Relaxed structures from a DFT study of the hcp Ru(0001) / C54 TiSi2(001) junction

They can include metastable forms and reference structures, such as a clean host or a free molecule. Learned potentials proposed many of the starting structures, and made any amorphous part.

The stack (15 Ru, 10 Si and 5 Ti atoms), relaxed in r2SCAN under constraints:
30
Lattice="4.7313 0 0 -2.3657 4.0851 0 0 0 33" pbc="T T F"
Ru 3.155 0 6.5
Ru 0.789 1.362 6.5
Ru -1.577 2.723 6.5
Ru 4.731 0 8.621
Ru 2.365 1.362 8.621
Ru -0.001 2.723 8.621
Ru 0.789 1.359 10.735
Ru 3.155 2.719 10.731
Ru 0.79 4.082 10.735
Ru 0 2.721 12.84
Ru -2.362 4.078 12.839
Ru 2.369 1.35 12.873
Ru 3.154 2.709 14.945
Ru 0.795 1.361 14.991
Ru 0.792 4.084 15.023
Si 0.031 0.069 16.928
Si -0.054 2.791 16.932
Ti 2.331 1.439 17.101
Si 3.578 0.788 19.199
Si 1.172 2.245 19.19
Ti -1.172 3.56 19.15
Si 2.367 0.211 21.32
Ti 0.004 1.523 21.332
Si 2.374 2.835 21.314
Si 1.189 0.805 23.475
Si -1.177 2.237 23.475
Ti 1.189 3.564 23.475
Si 0.006 0.195 25.611
Ti 2.372 1.521 25.611
Si 0.006 2.848 25.611

The stack (15 Ru, 10 Si and 5 Ti atoms), relaxed in r2SCAN under constraints:
30
Lattice="4.7313 0 0 -2.3657 4.0851 0 0 0 33" pbc="T T F"
Ru 3.155 0 6.5
Ru 0.789 1.362 6.5
Ru -1.577 2.723 6.5
Ru 4.731 0 8.621
Ru 2.365 1.362 8.621
Ru -0.001 2.723 8.621
Ru 0.793 1.36 10.73
Ru -1.574 2.723 10.734
Ru 0.792 4.083 10.733
Ru 0.004 2.719 12.839
Ru -2.365 4.084 12.838
Ru 2.376 1.354 12.875
Ru 0.798 1.359 14.946
Ru -1.574 2.727 14.992
Ru 0.791 4.083 15.021
Si -0.031 0.081 16.939
Si -0.069 2.729 16.932
Ti 2.317 1.431 17.08
Si 2.276 0.045 19.221
Ti -0.136 1.432 19.171
Si 2.185 2.819 19.209
Si 1.063 2.161 21.342
Si 3.392 0.728 21.352
Ti -1.322 3.486 21.358
Si 4.593 0.119 23.521
Ti 2.227 1.445 23.521
Si -0.138 2.772 23.521
Si 1.044 0.729 25.656
Si 3.41 2.161 25.656
Ti 1.044 3.488 25.656

The stack (15 Ru, 10 Si and 5 Ti atoms), relaxed in r2SCAN under constraints:
30
Lattice="4.7313 0 0 -2.3657 4.0851 0 0 0 33" pbc="T T F"
Ru 3.155 0 6.5
Ru 0.789 1.362 6.5
Ru -1.577 2.723 6.5
Ru 4.731 0 8.621
Ru 2.365 1.362 8.621
Ru -0.001 2.723 8.621
Ru 0.789 1.362 10.729
Ru 0.787 4.084 10.729
Ru -1.574 2.721 10.753
Ru 2.367 1.36 12.835
Ru 0 2.716 12.845
Ru 2.366 4.072 12.858
Ru 3.127 0.023 14.926
Ru 0.789 1.387 14.919
Ru 3.139 2.743 15.189
Si 1.947 1.905 17.046
Si -0.269 3.357 17.05
Ti 4.373 0.61 17.1
Si 3.182 1.337 19.231
Ti 0.83 2.655 19.241
Si -1.522 3.976 19.231
Ti 2.009 0.62 21.368
Si -0.363 1.937 21.369
Si 2.016 3.389 21.368
Si 0.827 1.337 23.522
Ti -1.539 2.664 23.522
Si 0.827 3.99 23.522
Ti -0.356 0.621 25.658
Si 2.01 1.948 25.658
Si -0.356 3.379 25.658

One of the parted halves (15 Ru atoms), relaxed in r2SCAN with the first 6 atoms held:
15
Lattice="4.7313 0 0 -2.3657 4.0851 0 0 0 33" pbc="T T F"
Ru 3.155 0 6.5
Ru 0.789 1.362 6.5
Ru -1.577 2.723 6.5
Ru 4.731 0 8.621
Ru 2.365 1.362 8.621
Ru -0.001 2.723 8.621
Ru 3.154 0.003 10.742
Ru 0.788 1.365 10.742
Ru -1.578 2.727 10.742
Ru 0 0.001 12.88
Ru 2.366 1.362 12.88
Ru 0 2.724 12.88
Ru 3.156 0.002 14.919
Ru 0.79 1.363 14.919
Ru -1.575 2.725 14.919

One of the parted halves (10 Si and 5 Ti atoms), relaxed in r2SCAN with the first 6 atoms held:
15
Lattice="4.7313 0 0 -2.3657 4.0851 0 0 0 33" pbc="T T F"
Si 0.827 1.337 23.522
Ti -1.539 2.664 23.522
Si 0.827 3.99 23.522
Ti -0.356 0.621 25.658
Si 2.01 1.948 25.658
Si -0.356 3.379 25.658
Ti -0.357 0.622 17.084
Si 2.04 1.934 17.093
Si -0.387 3.397 17.092
Si 3.19 1.346 19.236
Ti 0.826 2.666 19.225
Si -1.537 3.985 19.237
Ti 2.009 0.621 21.378
Si -0.352 1.938 21.377
Si 2.006 3.39 21.376
